Relaxed structures: R32 Ni3Se2(10-11) on P63mc MoN(10-10)

2 cells of Ni3Se2(10-11) on 1 of MoN(10-10), with [10-1-2] along [0001]; the film is strained by −3.8% and −4.3% in the plane and +4.3% along its normal. The learned potential PET-MAD placed the film on the substrate, for up to three pairs of terminations. DFT then relaxed up to 6 Å on each side of the interface, with the rest of the substrate held and the rest of the film rigid, and the same atoms of each slab alone.

The interface (24 Mo, 24 N, 18 Ni and 12 Se atoms), relaxed in r2SCAN+rVV10:
78
Lattice="5.6371 0 0 0 5.7333 0 0 0 40.32" pbc="T T F"
N 4.214 1.425 6.797
N 4.211 4.296 6.797
Mo 5.54 2.867 7.532
Mo 2.943 5.731 7.499
Mo 2.887 2.859 7.583
Mo 5.578 5.729 7.583
N 1.404 1.426 8.013
N 1.407 4.297 8.01
N 4.276 2.859 9.113
N 4.151 5.726 9.1
Mo 0.027 1.347 9.835
Mo 0.027 4.372 9.834
Mo 2.785 1.515 9.894
Mo 2.787 4.21 9.896
N 1.301 2.862 10.706
N 1.45 5.728 10.707
N 4.258 1.433 11.523
N 4.256 4.3 11.523
Mo 2.828 2.867 12.245
Mo 2.793 0 12.379
Mo 5.612 0 12.379
Mo 0.01 2.867 12.512
N 1.456 1.432 13.206
N 1.456 4.301 13.206
N 4.275 0 14.032
N 4.097 2.867 14.034
Mo 0.01 1.549 14.794
Mo 0.01 4.184 14.794
Mo 2.828 1.318 14.928
Mo 2.828 4.416 14.928
N 1.282 0.009 15.69
N 1.466 2.865 15.694
N 4.23 1.452 16.509
N 4.309 4.301 16.521
Mo 2.83 5.681 17.247
Mo 5.626 2.792 17.354
Mo 2.805 2.939 17.388
Mo 5.632 0.082 17.461
N 1.386 4.324 18.096
N 1.505 1.421 18.155
N 4.11 0.041 19.041
N 4.283 2.875 19.016
Mo 2.775 4.19 19.743
Mo 0.029 4.441 19.689
Mo 0.013 1.374 19.761
Mo 2.784 1.613 19.847
N 1.312 2.911 20.398
N 1.459 5.716 20.487
Se 4.352 4.091 21.936
Ni 0.523 5.575 22.127
Ni 4.543 1.851 22.256
Se 2.259 1.372 22.604
Ni 0.844 3.109 23.38
Ni 3.827 5.663 23.544
Se 5.195 1.589 24.639
Ni 0.263 5.155 24.63
Ni 2.977 2.086 24.661
Se 2.358 4.306 24.702
Se 5.044 4.368 26.706
Se 2.201 1.446 26.764
Ni 4.388 2.163 26.818
Ni 1.605 4.972 26.843
Ni 3.68 0.035 27.901
Ni 0.862 2.902 27.901
Ni 2.959 2.14 28.984
Ni 0.14 5.007 28.984
Se 5.152 1.472 29.05
Se 2.333 4.339 29.05
Se 2.144 1.495 31.108
Ni 4.4 2.122 31.149
Se 4.963 4.361 31.108
Ni 1.581 4.989 31.149
Ni 3.596 0.079 32.298
Ni 0.777 2.946 32.298
Ni 2.949 2.321 33.149
Ni 0.131 5.188 33.149
Se 5.033 1.552 33.568
Se 2.214 4.419 33.568

The strained slab of R32 Ni3Se2(10-11) alone (18 Ni and 12 Se atoms), relaxed in r2SCAN+rVV10:
30
Lattice="5.6371 0 0 0 5.7333 0 0 0 25.6" pbc="T T F"
Se 2.405 1.538 7.174
Se 5.223 4.404 7.174
Ni 4.497 2.291 7.538
Ni 1.679 5.158 7.538
Ni 3.834 0.066 8.418
Ni 1.015 2.934 8.418
Ni 3.057 2.132 9.543
Ni 0.239 5 9.543
Se 5.291 1.49 9.605
Se 2.473 4.356 9.605
Se 2.271 1.478 11.648
Se 5.09 4.345 11.648
Ni 4.458 2.14 11.721
Ni 1.64 5.006 11.721
Ni 3.739 0.042 12.804
Ni 0.921 2.909 12.804
Ni 3.018 2.147 13.887
Ni 0.199 5.014 13.887
Se 5.211 1.479 13.954
Se 2.392 4.346 13.954
Se 2.203 1.502 16.011
Se 5.022 4.369 16.011
Ni 4.459 2.129 16.052
Ni 1.64 4.996 16.052
Ni 3.655 0.086 17.201
Ni 0.836 2.953 17.201
Ni 3.008 2.328 18.052
Ni 0.19 5.195 18.052
Se 5.092 1.559 18.471
Se 2.273 4.426 18.471

The interface (24 Mo, 24 N, 18 Ni and 12 Se atoms), relaxed in r2SCAN+rVV10:
78
Lattice="5.6371 0 0 0 5.7333 0 0 0 40.32" pbc="T T F"
N 4.26 2.861 6.806
N 4.222 5.728 6.795
Mo 5.546 1.385 7.547
Mo 5.545 4.346 7.546
Mo 2.896 1.468 7.56
Mo 2.896 4.26 7.559
N 1.39 2.864 8.023
N 1.437 5.729 8.028
N 4.235 1.429 9.11
N 4.244 4.292 9.109
Mo 0.046 0.001 9.841
Mo 2.782 2.87 9.807
Mo 2.799 5.723 9.844
Mo 0.021 2.856 9.923
N 1.449 1.425 10.714
N 1.438 4.301 10.714
N 4.111 2.866 11.536
N 4.286 5.732 11.524
Mo 0.01 1.549 12.319
Mo 0.01 4.184 12.319
Mo 2.828 1.318 12.452
Mo 2.828 4.416 12.452
N 1.278 0 13.213
N 1.456 2.867 13.214
N 4.275 1.435 14.041
N 4.275 4.299 14.041
Mo 2.828 0 14.734
Mo 2.793 2.867 14.868
Mo 5.612 2.867 14.868
Mo 0.01 0 15.002
N 1.457 1.444 15.703
N 1.443 4.286 15.691
N 4.269 2.86 16.514
N 4.103 5.724 16.526
Mo 5.633 1.315 17.307
Mo 0.006 4.391 17.332
Mo 2.833 1.524 17.439
Mo 2.831 4.177 17.406
N 1.466 5.728 18.082
N 1.284 2.839 18.164
N 4.231 4.3 19.017
N 4.32 1.482 19.073
Mo 2.789 0.093 19.697
Mo 2.812 2.857 19.733
Mo 0.054 5.673 19.725
Mo 0.065 3.023 19.909
N 1.505 4.348 20.415
N 1.416 1.415 20.485
Se 4.135 5.511 21.912
Ni 2.306 1.244 22.146
Ni 3.899 3.28 22.257
Se 0.553 2.769 22.593
Ni 1.95 4.513 23.39
Ni 4.61 1.347 23.536
Ni 2.544 0.833 24.632
Se 3.247 3.004 24.638
Ni 5.461 3.505 24.652
Se 0.442 5.725 24.702
Se 3.394 0.05 26.705
Ni 1.196 0.655 26.841
Se 0.6 2.863 26.759
Ni 4.051 3.579 26.816
Ni 4.757 1.452 27.898
Ni 1.938 4.319 27.898
Se 0.467 0.023 29.048
Ni 2.66 0.69 28.982
Se 3.285 2.889 29.048
Ni 5.478 3.557 28.982
Se 3.474 0.045 31.105
Ni 1.219 0.673 31.147
Se 0.656 2.912 31.105
Ni 4.037 3.539 31.147
Ni 4.842 1.496 32.296
Ni 2.023 4.363 32.296
Ni 2.669 0.871 33.147
Ni 5.488 3.738 33.147
Se 0.586 0.103 33.566
Se 3.404 2.969 33.566
